Relaxed structures: Fm-3m Al(100) on Fm-3m SnF3(100)

5 cells of Al(100) on 1 of SnF3(100), with [031] along [011]; the film is strained by −2.4% and −2.4% in the plane and +2.8% along its normal. The learned potential PET-MAD placed the film on the substrate, for up to three pairs of terminations. DFT then relaxed up to 6 Å on each side of the interface, with the rest of the substrate held and the rest of the film rigid, and the same atoms of each slab alone.

The interface (Al30F30Sn10), relaxed in r2SCAN+rVV10:
70
Lattice="6.1395 0 0 0 6.1395 0 0 0 46.08" pbc="T T F"
F 6.086 0.199 6.772
F 1.417 4.397 8.392
F 4.707 4.386 8.428
Sn 3.082 2.627 8.454
Sn 6.131 5.793 8.601
F 1.4 1.028 9.063
F 4.718 1.019 9.101
F 0.011 5.295 10.523
F 3.069 3.047 10.597
Sn 0 0 12.627
F 1.667 1.667 12.627
F 4.472 1.667 12.627
Sn 3.07 3.07 12.627
F 1.667 4.472 12.627
F 4.472 4.472 12.627
F 3.07 3.07 14.61
F 0 0 14.985
Sn 0 0 16.968
F 1.402 1.402 16.968
F 4.737 1.402 16.968
Sn 3.07 3.07 16.968
F 1.402 4.737 16.968
F 4.737 4.737 16.968
F 0 0 18.951
F 3.07 3.07 19.326
Sn 0 0 21.309
F 1.667 1.667 21.309
F 4.472 1.667 21.309
Sn 3.07 3.07 21.309
F 1.667 4.472 21.309
F 4.472 4.472 21.309
F 3.128 3.069 23.319
F 1.162 0.005 23.362
F 5.375 1.415 24.914
F 5.348 4.757 24.907
Sn 0.603 0.003 25.225
F 1.964 1.399 25.641
Sn 3.681 3.077 25.612
F 1.935 4.716 25.628
F 6.127 6.132 27.152
Al 0.094 0.02 28.99
Al 2.59 1.248 29.034
Al 4.964 2.547 28.97
Al 1.31 3.637 29.045
Al 3.693 4.919 29.028
Al 4.391 0.626 31.024
Al 0.684 1.852 31.036
Al 5.608 4.314 31.026
Al 3.161 3.08 31.06
Al 1.92 5.544 31.05
Al 0.086 0.011 33.06
Al 2.542 1.237 33.063
Al 5.001 2.471 33.059
Al 1.309 3.695 33.064
Al 3.771 4.931 33.06
Al 4.384 0.627 35.08
Al 0.7 1.855 35.08
Al 3.156 3.082 35.08
Al 5.612 4.31 35.08
Al 1.928 5.538 35.08
Al 0.083 0.011 37.136
Al 2.539 1.239 37.136
Al 4.995 2.467 37.136
Al 1.311 3.695 37.136
Al 3.767 4.923 37.136
Al 4.381 0.624 39.201
Al 0.698 1.852 39.201
Al 3.154 3.08 39.201
Al 5.609 4.308 39.201
Al 1.926 5.536 39.201

The strained slab of Fm-3m Al(100) alone (Al30), relaxed in r2SCAN+rVV10:
30
Lattice="6.1395 0 0 0 6.1395 0 0 0 24" pbc="T T F"
Al 0.102 0.007 6.95
Al 2.558 1.235 6.95
Al 5.013 2.463 6.95
Al 1.33 3.691 6.95
Al 3.785 4.919 6.95
Al 4.399 0.621 8.988
Al 0.716 1.849 8.988
Al 3.172 3.077 8.988
Al 5.627 4.305 8.988
Al 1.944 5.533 8.988
Al 0.102 0.007 11.005
Al 2.558 1.235 11.005
Al 5.014 2.463 11.005
Al 1.33 3.691 11.005
Al 3.786 4.919 11.005
Al 4.4 0.621 13.024
Al 0.716 1.849 13.024
Al 3.172 3.077 13.024
Al 5.628 4.305 13.024
Al 1.944 5.533 13.024
Al 0.099 0.006 15.079
Al 2.555 1.234 15.079
Al 5.011 2.462 15.079
Al 1.327 3.69 15.079
Al 3.783 4.918 15.079
Al 4.398 0.619 17.144
Al 0.714 1.847 17.144
Al 3.17 3.075 17.144
Al 5.625 4.303 17.144
Al 1.942 5.531 17.144
